Relaxed structures from a DFT study of interstitial O in GeSi3 (P-4m2)

They can include metastable forms and reference structures, such as a clean host or a free molecule. Learned potentials proposed many of the starting structures, and made any amorphous part.

A periodic cell (Ge12OSi36, charge -2), relaxed in r2SCAN:
49
Lattice="-3.8855 -7.7711 -5.4926 3.8855 -7.7711 5.4926 -7.7711 3.8855 5.4926" pbc="T T T"
Si -3.785 -6.155 -3.92
O -3.496 -7.744 -2.995
Si -5.825 -5.835 -2.742
Si -2.178 -7.76 -1.686
Si -1.861 -11.745 -1.379
Si -5.854 -7.776 -1.387
Si -5.823 -3.886 -1.411
Si -1.876 -3.793 -1.368
Ge -0.154 -7.778 -0.095
Ge -3.853 -11.659 -0.029
Ge -3.881 -7.762 0.006
Ge -7.769 -3.882 0.017
Ge -3.865 -3.89 -0.009
Ge 0.016 -11.836 0.119
Ge 0.004 -3.74 0.115
Si 0.001 -9.741 1.314
Si 0.011 -5.825 1.316
Si -3.854 -9.711 1.381
Si -7.718 -5.853 1.399
Si -3.857 -5.832 1.409
Si -7.705 -1.904 1.384
Si -3.856 -1.95 1.404
Si 0.099 -1.683 1.535
Si -5.798 -9.701 2.72
Si -1.905 -9.724 2.724
Si -1.891 -5.819 2.719
Si -1.918 -1.938 2.745
Si -9.595 -5.962 2.781
Si -5.793 -5.827 2.762
Si -5.793 -1.928 2.758
Si -9.575 -1.787 2.773
Si -5.795 -11.658 4.029
Si -1.912 -7.766 4.048
Si 1.919 -7.783 3.981
Si -5.857 -7.78 4.106
Si -5.871 -3.881 4.104
Si -1.927 -3.887 4.067
Si -5.868 0.015 4.11
Ge -3.858 -7.761 5.448
Ge 0.028 -7.786 5.471
Ge -3.885 -3.886 5.471
Ge -3.897 -0.006 5.486
Si -3.875 -5.831 6.873
Si 0.025 -5.836 6.866
Si -3.879 -1.949 6.883
Si -5.854 -5.834 8.181
Si -1.916 -5.842 8.211
Si -5.851 -1.952 8.192
Ge -3.906 -3.903 10.802

A periodic cell (Ge12OSi36), relaxed in r2SCAN:
49
Lattice="-3.8855 -7.7711 -5.4926 3.8855 -7.7711 5.4926 -7.7711 3.8855 5.4926" pbc="T T T"
Si -5.837 -5.824 -2.703
Si -1.93 -5.828 -2.69
Si -1.929 -11.684 -1.383
Si -5.824 -7.789 -1.391
Si -1.945 -7.795 -1.391
Si -5.842 -3.882 -1.373
Si -1.937 -3.889 -1.376
Ge -0.015 -11.471 0.023
Ge -3.887 -7.8 0.02
Ge 0.001 -7.691 0
Ge -7.794 -3.92 0.016
Ge -3.885 -3.908 0.02
O 0.049 -14.187 0.16
Si -3.907 -9.741 1.424
Si -0.04 -9.599 1.389
Si -7.769 -5.867 1.403
Si -3.882 -5.853 1.41
Si 0.016 -5.8 1.417
Si -7.798 -1.97 1.405
Si -3.889 -1.971 1.408
Si 0.01 -13.298 1.526
Si 0.007 -1.979 1.466
Si -5.842 -1.995 2.74
Si -5.859 -9.778 2.773
Si -1.958 -9.719 2.76
Si -9.693 -5.859 2.77
Si -5.828 -5.883 2.753
Si 1.96 -5.87 2.776
Si -1.937 -5.842 2.755
Si -1.957 -1.96 2.771
Si -5.754 -11.822 3.97
Si 1.889 -7.913 3.976
Si -5.858 -7.816 4.106
Si -1.944 -7.79 4.095
Si -5.835 -3.93 4.083
Si -1.945 -3.909 4.103
Si -5.819 -0.054 4.073
Ge -7.766 3.466 5.196
Ge -3.898 -7.814 5.478
Ge 0.029 -7.836 5.463
Ge -3.895 -3.924 5.495
Ge 0.005 -3.905 5.501
Ge -7.753 0.013 5.503
Ge -3.888 -0.037 5.5
Si 0.061 -5.89 6.832
Si -3.887 -5.885 6.863
Si -3.893 -1.984 6.895
Si -1.882 -5.954 8.133
Si -5.867 -5.921 8.155

A periodic cell (Ge12OSi36, charge -1, atomic moments summing to 0.5 μB), relaxed in r2SCAN:
49
Lattice="-3.8855 -7.7711 -5.4926 3.8855 -7.7711 5.4926 -7.7711 3.8855 5.4926" pbc="T T T"
Si -3.784 -6.184 -3.882
O -3.446 -7.762 -3.04
Si -5.831 -5.839 -2.732
Si -2.142 -7.766 -1.656
Si -1.877 -11.77 -1.366
Si -5.863 -7.779 -1.373
Si -5.829 -3.887 -1.403
Si -1.893 -3.774 -1.358
Ge -0.145 -7.772 -0.098
Ge -3.88 -7.759 -0.004
Ge -7.779 -3.886 0.017
Ge -3.875 -3.885 -0.003
Ge 0.03 -11.814 0.079
Ge 0.015 -3.732 0.079
Si -0.005 -9.745 1.34
Si 0.004 -5.805 1.337
Si -3.855 -9.712 1.37
Si -7.722 -5.853 1.402
Si -3.859 -5.832 1.407
Si -7.714 -1.907 1.384
Si -3.865 -1.945 1.405
Si 0.104 -1.617 1.596
Si -5.796 -9.702 2.705
Si -1.919 -9.726 2.727
Si -1.901 -5.818 2.724
Si -9.578 -5.979 2.803
Si -5.797 -5.827 2.756
Si -5.802 -1.934 2.753
Si -1.931 -1.939 2.75
Si -9.568 -1.781 2.793
Si -5.79 -11.659 4.018
Si -1.912 -7.77 4.049
Si 1.893 -7.786 3.971
Si -5.836 -7.79 4.092
Si -5.868 -3.883 4.104
Si -1.931 -3.888 4.073
Si -5.855 0.019 4.099
Ge -3.853 -7.764 5.446
Ge 0.02 -7.786 5.47
Ge -3.888 -3.887 5.469
Ge 0.022 -3.894 5.469
Ge -3.902 -0.007 5.489
Si -3.87 -5.833 6.866
Si 0.029 -5.84 6.866
Si -3.877 -1.953 6.88
Si -5.846 -5.835 8.17
Si -1.913 -5.845 8.199
Si -5.844 -1.953 8.183
Ge -3.919 -3.895 10.755

A periodic cell (Ge12OSi36), relaxed in r2SCAN:
49
Lattice="-3.8855 -7.7711 -5.4926 3.8855 -7.7711 5.4926 -7.7711 3.8855 5.4926" pbc="T T T"
Si -5.81 -5.854 -2.761
Si -1.866 -11.696 -1.471
Si -5.821 -7.798 -1.42
Si -1.941 -7.779 -1.393
Si -5.816 -3.914 -1.416
Si -1.923 -3.894 -1.403
Ge -7.744 -7.797 0.013
Ge -3.897 -7.828 0.007
Ge 0.004 -7.763 0.011
Ge -11.639 -3.885 0
Ge -7.746 -3.891 0.003
Ge -3.874 -3.935 -0.008
Ge -0.013 -11.609 0.066
Si -3.815 -9.872 1.267
Si 0.029 -13.599 1.399
Si -3.891 -5.872 1.404
Si -7.756 -5.836 1.402
Si 0.019 -5.83 1.401
Si -3.879 -1.984 1.382
Si -7.76 -1.944 1.403
Si 0.013 -1.943 1.401
Si -0.016 -9.678 1.452
Si -5.797 -10.046 2.489
Si -1.937 -5.859 2.726
Si -9.697 -5.829 2.744
Si -5.83 -5.675 2.75
Si -1.938 -1.967 2.733
Si -5.812 -1.894 2.74
Si -1.972 -9.731 2.758
Si -9.696 -1.952 2.756
O -5.672 -8.584 3.198
Si -1.928 -3.927 4.044
Si -5.801 -11.724 4.101
Si -1.972 -7.783 4.091
Si 1.958 -7.779 4.092
Si -5.843 -3.799 4.075
Si -5.801 0.005 4.094
Si -5.797 -7.4 4.307
Ge -3.889 -3.96 5.417
Ge 0.07 -4.009 5.376
Ge -0.003 -7.821 5.471
Ge -7.75 0.001 5.496
Ge -3.838 -7.709 5.592
Si -3.901 -2.053 6.79
Si 0.027 -5.882 6.864
Si -3.842 -5.791 6.956
Si -5.779 -1.987 8.201
Si -5.813 -5.826 8.258
Si -1.89 -5.844 8.254

A periodic cell (Ge12OSi36), relaxed in r2SCAN:
49
Lattice="-3.8855 -7.7711 -5.4926 3.8855 -7.7711 5.4926 -7.7711 3.8855 5.4926" pbc="T T T"
Si -5.81 -5.796 -2.731
Si -1.962 -7.779 -1.409
Si -5.817 -7.741 -1.39
Si -1.933 -3.956 -1.387
Si -5.81 -3.861 -1.382
Si -1.953 -11.349 -1.121
Ge -7.767 -7.769 0.009
Ge -3.884 -7.729 0.033
Ge -7.759 -3.886 0.012
Ge -3.868 -3.852 0.025
Ge -3.937 -11.499 0.142
Ge 0.044 -11.544 0.112
Si -0.015 -5.878 1.33
Si 0 -13.576 1.392
Si -7.758 -5.831 1.41
Si -3.86 -5.789 1.423
Si -7.759 -1.946 1.408
Si -3.868 -1.897 1.408
Si 0 -1.936 1.402
Si 0.039 -9.654 1.488
Si -3.933 -9.601 1.522
Si -9.714 -5.8 2.736
Si -9.712 -1.967 2.745
Si -5.871 -9.665 2.825
Si -1.932 -9.675 2.794
Si -5.814 -5.814 2.755
Si -1.899 -5.816 2.757
Si -5.815 -1.929 2.753
Si -1.931 -1.914 2.764
O 1.833 -5.115 3.819
Si -5.817 -11.651 4.1
Si 1.971 -7.943 4.068
Si -5.85 -7.72 4.139
Si -1.921 -7.744 4.113
Si -5.816 -3.878 4.083
Si -1.895 -3.862 4.092
Si -5.816 0.014 4.087
Ge -7.767 -11.647 5.49
Ge -3.873 -7.773 5.501
Ge 0.038 -7.732 5.485
Ge -7.78 -3.924 5.454
Ge -3.853 -3.916 5.467
Ge -7.755 0.001 5.5
Si -3.86 -5.843 6.894
Si 0.037 -5.775 6.886
Si -3.849 -1.975 6.851
Si -5.829 -2.279 8.063
Si -1.913 -5.817 8.235
Si -5.783 -5.939 8.265

A periodic cell (Ge24OSi72), relaxed in r2SCAN:
97
Lattice="7.7711 0 -10.9852 3.8855 11.6566 -5.4926 7.7711 3.8855 10.9852" pbc="T T T"
Si 9.72 7.779 -12.396
Si 9.716 11.663 -12.388
Si 13.598 11.65 -12.402
Ge 7.789 7.804 -10.975
Ge 11.663 7.765 -10.993
Ge 11.662 11.649 -10.992
Ge 7.814 3.972 -10.889
Si 7.745 1.947 -9.609
Si 11.655 5.819 -9.595
Si 7.783 9.733 -9.574
Si 11.662 9.706 -9.589
Si 15.528 13.566 -9.607
Si 7.805 5.899 -9.514
Si 9.69 1.919 -8.281
Si 13.608 9.694 -8.254
Si 5.831 5.842 -8.218
Si 9.747 5.86 -8.203
Si 9.727 9.715 -8.235
Si 13.597 13.583 -8.247
Si 5.824 3.886 -6.893
Si 9.686 3.857 -6.948
Si 5.831 7.781 -6.885
Si 9.752 7.793 -6.858
Si 13.608 7.754 -6.905
Si 13.605 11.635 -6.91
Si 5.825 11.651 -6.907
Si 9.718 11.655 -6.9
Ge 11.63 3.804 -5.581
Ge 3.889 0.013 -5.493
Ge 7.774 3.882 -5.501
Ge 7.783 7.77 -5.491
Ge 11.697 7.758 -5.461
Ge 7.769 11.645 -5.506
Ge 11.665 11.641 -5.504
Ge 15.544 11.637 -5.5
Si 11.611 5.72 -4.191
Si 7.771 1.937 -4.1
Si 3.882 1.951 -4.085
Si 3.882 5.834 -4.092
Si 7.78 5.824 -4.093
Si 3.883 9.723 -4.096
Si 7.778 9.709 -4.093
Si 11.682 9.717 -4.067
Si 15.53 9.706 -4.071
Si 11.666 13.589 -4.109
Si 15.558 13.59 -4.114
Si 13.613 5.506 -3.009
Si 5.831 1.941 -2.75
Si 5.83 5.824 -2.758
Si 9.731 5.808 -2.76
Si 5.829 9.713 -2.759
Si 9.724 9.708 -2.753
Si 9.713 13.575 -2.783
Si 17.486 13.609 -2.751
Si 13.623 13.652 -2.786
Si 17.481 9.718 -2.747
Si 13.605 9.9 -2.706
O 13.733 6.956 -2.29
Si 13.594 3.786 -1.432
Si 1.912 3.887 -1.412
Si 5.822 3.885 -1.414
Si 9.713 3.872 -1.416
Si 5.83 7.768 -1.42
Si 9.733 7.763 -1.417
Si 9.716 11.648 -1.415
Si 13.611 11.792 -1.379
Si 13.619 8.137 -1.19
Ge 3.87 3.874 -0.021
Ge 7.768 3.874 -0.016
Ge 11.66 3.88 -0.022
Ge 7.778 7.749 -0.023
Ge 7.771 11.629 -0.018
Ge 11.654 11.657 -0.003
Ge 11.63 7.817 0.054
Si 3.875 1.929 1.38
Si 7.781 5.814 1.389
Si 11.668 5.83 1.387
Si 7.778 9.688 1.386
Si 11.644 9.743 1.441
Si 11.66 13.584 1.392
Si 5.832 5.817 2.725
Si 13.596 5.831 2.745
Si 9.724 5.852 2.73
Si 9.704 13.534 2.716
Si 13.601 13.597 2.74
Si 9.701 9.71 2.758
Si 5.831 3.855 4.04
Si 9.757 3.902 4.033
Si 9.702 7.776 4.097
Si 9.709 11.63 4.089
Ge 7.814 3.795 5.384
Ge 7.757 7.742 5.509
Ge 11.649 7.776 5.494
Ge 11.653 11.665 5.491
Si 7.828 5.697 6.77
Si 9.692 5.816 8.225
Ge 7.759 3.886 10.959

A periodic cell (Ge24OSi72), relaxed in r2SCAN:
97
Lattice="7.7711 0 -10.9852 3.8855 11.6566 -5.4926 7.7711 3.8855 10.9852" pbc="T T T"
Si 9.712 5.829 -13.722
Si 9.704 7.772 -12.381
Si 9.695 11.677 -12.367
Si 13.596 11.658 -12.372
Ge 7.763 0.004 -10.97
Ge 7.761 3.891 -10.967
Ge 11.647 7.77 -10.982
Ge 11.648 11.659 -10.978
Si 7.773 1.951 -9.564
Si 7.76 5.847 -9.577
Si 11.655 5.839 -9.566
Si 7.739 9.732 -9.61
Si 11.644 9.714 -9.582
Si 15.547 13.592 -9.58
Si 9.682 9.692 -8.269
Si 9.717 1.938 -8.228
Si 5.829 1.951 -8.226
Si 5.822 5.841 -8.23
Si 9.704 5.824 -8.238
Si 5.824 9.725 -8.234
Si 13.594 9.698 -8.249
Si 13.603 13.592 -8.238
Si 5.826 3.899 -6.884
Si 9.709 3.885 -6.889
Si 5.818 7.786 -6.885
Si 9.696 7.766 -6.9
Si 13.594 7.77 -6.887
Si 9.683 11.63 -6.919
Si 13.594 11.64 -6.911
Si 5.824 11.665 -6.874
Ge 3.891 3.912 -5.473
Ge 7.77 3.89 -5.484
Ge 11.661 3.87 -5.5
Ge 11.639 7.744 -5.504
Ge 3.88 7.791 -5.476
Ge 7.762 7.774 -5.487
Ge 11.629 11.586 -5.548
Ge 15.549 11.619 -5.526
Ge 7.771 11.66 -5.476
Ge 3.938 0.114 -5.383
Si 11.623 13.525 -4.166
Si 7.771 1.951 -4.078
Si 7.765 5.835 -4.08
Si 11.647 5.812 -4.087
Si 3.887 5.853 -4.072
Si 3.871 9.732 -4.062
Si 7.763 9.717 -4.078
Si 11.642 9.676 -4.098
Si 15.545 9.703 -4.086
Si 15.568 13.556 -4.138
Si 3.919 2.029 -3.995
Si 13.589 13.251 -2.931
Si 13.59 9.556 -2.773
Si 1.942 1.967 -2.7
Si 5.859 1.971 -2.691
Si 5.829 5.833 -2.731
Si 9.709 5.82 -2.743
Si 13.552 5.801 -2.689
Si 5.822 9.714 -2.732
Si 9.709 9.701 -2.743
Si 9.74 13.59 -2.737
Si 17.462 13.604 -2.728
O 13.499 14.334 -1.715
Si 13.593 11.451 -1.456
Si 1.943 3.906 -1.366
Si 5.847 3.91 -1.359
Si 9.713 3.881 -1.398
Si 13.595 3.852 -1.39
Si 13.57 7.706 -1.353
Si 5.824 7.774 -1.387
Si 9.71 7.763 -1.394
Si 9.718 11.648 -1.399
Ge 3.893 3.893 0.025
Ge 7.791 3.881 0.027
Ge 11.649 3.876 0.007
Ge 7.771 7.759 0.007
Ge 11.636 7.777 0.029
Ge 7.774 11.646 0.002
Ge 11.674 11.663 -0.024
Ge 15.512 11.656 -0.029
Si 3.898 1.952 1.428
Si 7.776 5.829 1.428
Si 11.659 5.826 1.419
Si 7.773 9.707 1.409
Si 11.654 9.737 1.411
Si 11.671 13.626 1.389
Si 9.717 9.722 2.749
Si 9.726 13.581 2.735
Si 5.828 5.827 2.759
Si 9.721 5.886 2.758
Si 5.853 3.893 4.107
Si 9.717 7.805 4.112
Si 9.726 11.651 4.082
Si 9.703 4.194 4.37
Ge 7.766 7.775 5.501
Ge 7.709 4.013 5.624
Si 7.727 5.914 7.008

A periodic cell (Ge12OSi36), relaxed in r2SCAN:
49
Lattice="-3.8855 -7.7711 -5.4926 3.8855 -7.7711 5.4926 -7.7711 3.8855 5.4926" pbc="T T T"
Si -2.065 -5.884 -2.783
Si -5.859 -5.871 -2.742
Si -1.941 -11.701 -1.428
Si -5.782 -7.807 -1.396
Si -1.919 -7.814 -1.437
Si -5.824 -3.923 -1.403
Si -1.933 -3.943 -1.439
Ge -7.848 -3.964 -0.106
Ge -3.841 -7.814 0.003
Ge -3.856 -3.923 0.01
Ge -0.019 -0.057 -0.026
Ge -7.674 -7.768 0.084
Si -8.12 -1.965 1.132
Si -0.085 -13.652 1.361
Si -3.874 -9.764 1.39
Si -0.007 -9.759 1.371
Si -3.843 -5.871 1.396
Si 0.017 -5.881 1.392
Si -7.727 -5.798 1.403
Si -3.719 -1.997 1.431
Si 0.062 -1.997 1.373
O -6.76 -1.789 1.999
Si -5.829 -9.759 2.72
Si -1.935 -9.762 2.737
Si -9.673 -5.871 2.725
Si -5.8 -5.804 2.712
Si -1.911 -5.882 2.757
Si -1.816 -1.989 2.771
Si -5.47 -1.973 2.969
Si -5.884 -11.738 4.004
Si -5.903 -7.767 3.978
Si -1.957 -7.833 4.091
Si 1.917 -7.832 4.072
Si -1.904 -3.941 4.096
Si -5.73 -3.964 4.164
Si -5.7 -0.004 4.198
Ge -4.001 -7.761 5.352
Ge -7.784 -7.814 5.466
Ge -0.01 -7.838 5.515
Ge -7.743 -3.923 5.47
Ge 0.024 -3.942 5.498
Ge -7.74 -0.064 5.472
Ge -3.813 -3.965 5.551
Si -3.89 -5.936 6.889
Si -0.015 -5.885 6.893
Si -3.869 -1.991 6.895
Si -5.842 -5.882 8.216
Si -1.957 -5.937 8.222
Si -5.818 -1.995 8.234

A periodic cell (Ge24OSi72), relaxed in r2SCAN:
97
Lattice="7.7711 0 -10.9852 3.8855 11.6566 -5.4926 7.7711 3.8855 10.9852" pbc="T T T"
Si 9.834 9.719 -13.701
Si 9.75 7.768 -12.376
Si 9.754 11.671 -12.371
Si 13.616 11.668 -12.392
Ge 11.685 7.772 -10.972
Ge 11.688 11.667 -10.97
Ge 7.827 7.74 -10.945
Si 7.728 1.947 -9.593
Si 11.661 5.825 -9.579
Si 7.773 9.7 -9.58
Si 11.664 9.719 -9.575
Si 15.546 13.599 -9.584
Si 7.798 5.812 -9.548
Si 9.703 9.695 -8.256
Si 9.653 1.949 -8.247
Si 5.83 5.833 -8.243
Si 9.735 5.82 -8.215
Si 13.605 9.725 -8.227
Si 9.657 11.642 -6.953
Si 5.827 3.893 -6.897
Si 9.724 3.878 -6.887
Si 5.829 7.773 -6.901
Si 9.725 7.772 -6.888
Si 13.604 7.773 -6.897
Si 5.807 11.658 -6.91
Si 13.586 11.675 -6.886
Ge 11.58 11.621 -5.57
Ge 7.773 3.895 -5.494
Ge 11.673 3.884 -5.49
Ge 7.776 7.774 -5.497
Ge 11.668 7.776 -5.483
Ge 7.743 11.652 -5.508
Ge 15.538 11.672 -5.477
Ge 3.974 0.036 -5.411
Si 11.303 13.625 -4.342
Si 3.907 1.981 -4.061
Si 7.779 1.957 -4.086
Si 7.771 5.834 -4.092
Si 11.656 5.827 -4.088
Si 3.857 5.858 -4.134
Si 3.957 9.721 -4.088
Si 7.798 9.716 -4.097
Si 11.66 9.731 -4.095
Si 15.545 9.717 -4.095
Si 15.701 13.595 -4.05
O 12.657 13.79 -3.478
Si 5.791 5.875 -2.807
Si 13.607 9.723 -2.753
Si 17.484 9.726 -2.754
Si 5.835 1.971 -2.743
Si 9.718 1.952 -2.745
Si 9.714 5.821 -2.739
Si 13.601 5.828 -2.749
Si 5.879 9.721 -2.74
Si 9.729 9.713 -2.748
Si 13.945 13.614 -2.515
Si 5.752 3.953 -1.482
Si 1.916 3.897 -1.415
Si 9.692 3.878 -1.388
Si 13.58 3.888 -1.399
Si 5.844 7.773 -1.406
Si 9.715 7.768 -1.404
Si 13.591 7.776 -1.412
Si 9.718 11.665 -1.424
Si 13.67 11.612 -1.339
Ge 7.66 3.952 -0.113
Ge 3.853 3.901 -0.018
Ge 11.644 3.872 0.025
Ge 15.529 3.886 -0.002
Ge 7.781 7.761 0.01
Ge 11.655 7.773 -0.001
Ge 15.527 7.782 0
Ge 7.787 11.657 -0.002
Ge 11.668 11.668 -0.016
Si 3.781 1.947 1.371
Si 7.768 5.805 1.405
Si 11.648 5.828 1.404
Si 7.771 9.713 1.404
Si 11.658 9.722 1.392
Si 11.654 13.598 1.399
Si 5.687 1.942 2.714
Si 5.83 5.826 2.748
Si 9.717 9.717 2.741
Si 9.71 13.607 2.743
Si 13.595 13.598 2.74
Si 9.719 5.802 2.754
Si 13.581 5.834 2.751
Si 5.837 3.874 4.072
Si 9.707 7.764 4.074
Si 9.697 11.666 4.078
Si 9.828 3.93 4.202
Ge 7.793 3.872 5.478
Ge 7.774 7.77 5.492
Ge 11.649 7.779 5.481
Ge 11.645 11.685 5.469
Si 7.77 5.819 6.884
Si 9.712 5.835 8.234

A periodic cell (Ge12OSi36), relaxed in HSE06:
49
Lattice="-3.8855 -7.7711 -5.4926 3.8855 -7.7711 5.4926 -7.7711 3.8855 5.4926" pbc="T T T"
Si -5.812 -5.858 -2.763
Si -1.862 -11.699 -1.474
Si -5.82 -7.798 -1.418
Si -1.945 -7.781 -1.392
Si -5.81 -3.915 -1.422
Si -1.926 -3.897 -1.4
Ge -7.742 -7.796 0.016
Ge -3.897 -7.833 0.009
Ge 0 -7.763 0.01
Ge -11.645 -3.884 0
Ge -7.738 -3.89 -0.001
Ge -3.876 -3.933 -0.005
Ge -0.016 -11.606 0.069
Si -3.815 -9.875 1.27
Si 0.029 -13.597 1.398
Si -3.89 -5.873 1.4
Si -7.756 -5.833 1.401
Si 0.018 -5.83 1.4
Si -3.877 -1.982 1.383
Si -7.763 -1.942 1.398
Si 0.015 -1.944 1.397
Si -0.016 -9.675 1.453
Si -5.798 -10.044 2.493
Si -1.939 -5.856 2.724
Si -9.698 -5.83 2.743
Si -1.935 -1.966 2.731
Si -5.815 -1.891 2.735
Si -1.973 -9.726 2.76
Si -5.828 -5.676 2.752
Si -9.696 -1.954 2.757
O -5.675 -8.586 3.202
Si -1.925 -3.925 4.046
Si -5.801 -11.726 4.107
Si -1.967 -7.776 4.093
Si 1.954 -7.783 4.091
Si -5.847 -3.795 4.075
Si -5.801 0.003 4.1
Si -5.798 -7.406 4.308
Ge -3.891 -3.965 5.411
Ge 0.074 -4.006 5.372
Ge -0.002 -7.817 5.476
Ge -7.753 0 5.496
Ge -3.835 -7.705 5.591
Si -3.901 -2.057 6.785
Si 0.025 -5.876 6.863
Si -3.841 -5.789 6.957
Si -5.78 -1.991 8.198
Si -5.813 -5.831 8.258
Si -1.889 -5.846 8.257

A periodic cell (Ge12OSi36, charge -2), relaxed in HSE06:
49
Lattice="-3.8855 -7.7711 -5.4926 3.8855 -7.7711 5.4926 -7.7711 3.8855 5.4926" pbc="T T T"
Si -3.786 -6.161 -3.918
O -3.499 -7.746 -2.995
Si -5.823 -5.835 -2.74
Si -2.182 -7.761 -1.689
Si -1.848 -11.742 -1.375
Si -5.848 -7.779 -1.383
Si -5.828 -3.883 -1.409
Si -1.865 -3.795 -1.368
Ge -0.171 -7.778 -0.089
Ge -3.845 -11.658 -0.033
Ge -3.874 -7.76 0.009
Ge -7.773 -3.883 0.018
Ge -3.859 -3.891 -0.019
Ge 0.016 -11.839 0.133
Ge 0.001 -3.738 0.127
Si 0.002 -9.738 1.308
Si 0.018 -5.827 1.31
Si -3.86 -9.712 1.38
Si -7.715 -5.857 1.398
Si -3.855 -5.827 1.409
Si -3.857 -1.952 1.395
Si -7.701 -1.903 1.383
Si 0.098 -1.679 1.533
Si -5.802 -9.696 2.726
Si -1.905 -9.722 2.718
Si -1.884 -5.82 2.715
Si -1.92 -1.939 2.741
Si -9.598 -5.961 2.777
Si -5.791 -5.821 2.765
Si -5.788 -1.933 2.759
Si -9.577 -1.79 2.769
Si -5.798 -11.661 4.028
Si -1.91 -7.767 4.05
Si 1.921 -7.781 3.976
Si -5.866 -7.773 4.112
Si -5.885 -3.88 4.117
Si -1.923 -3.889 4.069
Si -5.879 0.007 4.117
Ge -3.859 -7.758 5.447
Ge 0.033 -7.783 5.468
Ge -3.886 -3.887 5.464
Ge -3.9 -0.009 5.48
Si -3.875 -5.828 6.873
Si 0.026 -5.833 6.866
Si -3.879 -1.951 6.879
Si -1.916 -5.85 8.213
Si -5.856 -5.837 8.179
Si -5.848 -1.945 8.191
Ge -3.908 -3.902 10.804

A periodic cell (Ge12OSi36, charge -1, net moment 1 μB), relaxed in HSE06:
49
Lattice="-3.8855 -7.7711 -5.4926 3.8855 -7.7711 5.4926 -7.7711 3.8855 5.4926" pbc="T T T"
Si -3.787 -6.187 -3.882
O -3.45 -7.762 -3.041
Si -5.833 -5.836 -2.734
Si -2.143 -7.765 -1.657
Si -1.868 -11.77 -1.364
Si -5.858 -7.779 -1.376
Si -5.835 -3.886 -1.4
Si -1.888 -3.778 -1.356
Ge -0.157 -7.772 -0.094
Ge -3.854 -11.658 -0.024
Ge -3.876 -7.76 -0.004
Ge -7.783 -3.884 0.022
Ge -3.874 -3.888 -0.009
Ge 0.034 -11.811 0.083
Ge 0.013 -3.736 0.085
Si 0 -9.743 1.336
Si 0.008 -5.808 1.335
Si -3.852 -9.709 1.374
Si -7.723 -5.858 1.399
Si -3.86 -5.831 1.402
Si -7.71 -1.903 1.385
Si -3.864 -1.95 1.399
Si 0.101 -1.612 1.597
Si -5.796 -9.7 2.71
Si -1.912 -9.726 2.728
Si -1.9 -5.819 2.72
Si -9.583 -5.976 2.802
Si -5.797 -5.819 2.755
Si -5.797 -1.939 2.756
Si -1.932 -1.943 2.751
Si -9.572 -1.783 2.79
Si -5.79 -11.663 4.016
Si 1.892 -7.786 3.966
Si -5.84 -7.782 4.092
Si -1.911 -7.769 4.052
Si -5.876 -3.883 4.116
Si -1.925 -3.892 4.075
Si -5.86 0.012 4.103
Ge -3.856 -7.76 5.448
Ge 0.024 -7.787 5.471
Ge -3.885 -3.886 5.466
Ge -3.902 -0.01 5.486
Si -3.872 -5.829 6.865
Si 0.027 -5.836 6.86
Si -3.876 -1.954 6.879
Si -1.914 -5.851 8.2
Si -5.846 -5.841 8.172
Si -5.843 -1.95 8.183
Ge -3.921 -3.895 10.753

A periodic cell (Ge12OSi36), relaxed in DD-RSH-CAM:
49
Lattice="-3.8855 -7.7711 -5.4926 3.8855 -7.7711 5.4926 -7.7711 3.8855 5.4926" pbc="T T T"
Si -5.812 -5.853 -2.76
Si -1.864 -11.699 -1.481
Si -5.823 -7.795 -1.424
Si -1.944 -7.784 -1.398
Si -5.811 -3.911 -1.424
Si -1.922 -3.899 -1.408
Ge -7.745 -7.795 0.015
Ge -3.897 -7.83 0.007
Ge 0.003 -7.764 0.009
Ge -11.642 -3.885 0.001
Ge -7.739 -3.891 0.003
Ge -3.873 -3.937 -0.007
Ge -0.017 -11.611 0.066
Si -3.814 -9.872 1.274
Si 0.027 -13.6 1.405
Si -3.889 -5.874 1.407
Si -7.756 -5.834 1.407
Si 0.017 -5.829 1.403
Si -3.877 -1.986 1.387
Si -7.76 -1.945 1.408
Si 0.01 -1.944 1.404
Si -0.014 -9.677 1.454
Si -5.797 -10.023 2.501
Si -1.937 -5.859 2.725
Si -9.7 -5.831 2.74
Si -1.939 -1.965 2.734
Si -5.811 -1.89 2.737
Si -1.97 -9.727 2.758
Si 1.955 -9.716 2.767
Si -5.828 -5.677 2.751
Si -9.697 -1.958 2.757
O -5.676 -8.584 3.202
Si -1.926 -3.926 4.04
Si -5.8 -11.717 4.101
Si -1.97 -7.78 4.089
Si 1.956 -7.781 4.087
Si -5.843 -3.795 4.072
Si -5.799 0.009 4.089
Si -5.797 -7.419 4.294
Ge -3.888 -3.966 5.416
Ge 0.071 -4.009 5.374
Ge -0.003 -7.821 5.474
Ge -7.749 0.002 5.494
Ge -3.837 -7.709 5.594
Si -3.901 -2.054 6.793
Si 0.026 -5.879 6.868
Si -3.844 -5.79 6.964
Si -5.783 -1.992 8.198
Si -1.889 -5.838 8.253
